Relaxed surfaces of ScTi2Ta2GaO12 (Cmm2)

Miller indices refer to the conventional cell with roughly a = 6.6 Å, b = 6.6 Å, c = 9.2 Å. A slab's termination, or an adsorbate's site, needn't be the most stable one. Unless it was free, the lattice is the bulk crystal's, which may come from another functional.

A (100) slab (4 Ga, 48 O, 4 Sc, 8 Ta and 8 Ti atoms), relaxed in r2SCAN:
72
Lattice="6.5813 0 0 0 9.1033 0 0 0 27.4587" pbc="T T F"
O 0 0.008 7.291
O 0 3.016 7.411
O 0 6.034 7.416
Ti 0 1.57 8.363
Ta 0 7.59 8.409
Ga 0 4.534 8.539
O 2.021 1.642 8.592
O 4.56 1.642 8.592
O 2.055 4.559 8.634
O 4.526 4.559 8.634
O 2.026 7.466 8.601
O 4.556 7.466 8.601
Sc 3.291 9.094 8.911
Ta 3.291 3.065 8.999
Ti 3.291 6.065 8.98
O 0 9.066 9.836
O 0 3.064 9.984
O 0 6.069 10.019
O 3.291 3.068 10.835
O 3.291 6.063 10.771
O 3.291 0.001 10.874
Ti 0 6.052 11.82
Sc 0 9.089 11.801
Ta 0 3.067 11.87
O 1.342 1.614 12.035
O 5.239 1.614 12.035
O 1.293 4.557 12.043
O 5.289 4.557 12.043
O 1.323 7.482 12.037
O 5.258 7.482 12.037
Ga 3.291 4.544 12.243
Ta 3.291 7.568 12.231
Ti 3.291 1.532 12.279
O 3.291 0.008 13.409
O 3.291 3.007 13.41
O 3.291 6.066 13.402
O 0 0.008 14.05
O 0 3.007 14.049
O 0 6.066 14.057
Ti 0 1.532 15.18
Ga 0 4.544 15.215
Ta 0 7.568 15.228
O 1.949 1.614 15.424
O 4.633 1.614 15.424
O 1.998 4.557 15.415
O 4.583 4.557 15.415
O 1.968 7.482 15.421
O 4.614 7.482 15.421
Ta 3.291 3.067 15.589
Ti 3.291 6.052 15.639
Sc 3.291 9.089 15.658
O 0 0.001 16.585
O 0 3.068 16.624
O 0 6.063 16.687
O 3.291 6.069 17.44
O 3.291 3.064 17.475
O 3.291 9.066 17.623
Ta 0 3.065 18.459
Ti 0 6.065 18.478
Sc 0 9.094 18.547
O 1.236 4.559 18.824
O 5.346 4.559 18.824
O 1.27 1.642 18.866
O 5.312 1.642 18.866
Ga 3.291 4.534 18.919
O 1.265 7.466 18.858
O 5.316 7.466 18.858
Ti 3.291 1.57 19.095
Ta 3.291 7.59 19.05
O 3.291 3.016 20.048
O 3.291 6.034 20.043
O 3.291 0.008 20.167

A (010) slab (4 Ga, 48 O, 4 Sc, 8 Ta and 8 Ti atoms), relaxed in r2SCAN:
72
Lattice="6.6146 0 0 0 9.1033 0 0 0 27.435" pbc="T T F"
O 0 1.642 7.372
O 0 4.578 7.363
O 0 7.447 7.368
Ti 0 6.088 8.446
Ta 0 3.1 8.504
Sc 0 9.101 8.46
O 2.104 0.002 8.631
O 4.51 0.002 8.631
O 2.073 3.032 8.639
O 4.542 3.032 8.639
O 2.068 6.082 8.603
O 4.546 6.082 8.603
Ti 3.307 1.56 8.971
Ga 3.307 4.546 8.976
Ta 3.307 7.565 8.971
O 0 4.537 9.949
O 0 1.586 10.032
O 0 7.514 9.988
O 3.307 1.575 10.758
O 3.307 7.527 10.797
O 3.307 4.57 10.851
Ti 0 1.536 11.836
Ga 0 4.523 11.819
Ta 0 7.539 11.866
O 1.313 3.022 12.024
O 5.301 3.022 12.024
O 1.329 6.07 12.025
O 5.285 6.07 12.025
O 1.244 9.095 12.039
O 5.371 9.095 12.039
Ta 3.307 3.075 12.2
Ti 3.307 6.03 12.238
Sc 3.307 9.096 12.273
O 3.307 1.635 13.441
O 3.307 4.564 13.434
O 3.307 7.443 13.437
O 0 1.635 13.994
O 0 4.564 14.001
O 0 7.443 13.998
Ta 0 3.075 15.235
Ti 0 6.03 15.197
Sc 0 9.096 15.162
O 1.994 3.022 15.411
O 4.621 3.022 15.411
O 1.978 6.07 15.41
O 4.637 6.07 15.41
O 2.063 9.095 15.396
O 4.551 9.095 15.396
Ti 3.307 1.536 15.599
Ga 3.307 4.523 15.616
Ta 3.307 7.539 15.569
O 0 4.57 16.584
O 0 7.527 16.638
O 0 1.575 16.677
O 3.307 1.586 17.403
O 3.307 7.514 17.447
O 3.307 4.537 17.486
Ti 0 1.56 18.464
Ga 0 4.546 18.459
Ta 0 7.565 18.464
O 1.203 0.002 18.804
O 5.411 0.002 18.804
O 1.235 3.032 18.796
O 5.38 3.032 18.796
O 1.239 6.082 18.832
O 5.376 6.082 18.832
Ta 3.307 3.1 18.931
Ti 3.307 6.088 18.989
Sc 3.307 9.101 18.975
O 3.307 1.642 20.063
O 3.307 4.578 20.072
O 3.307 7.447 20.067
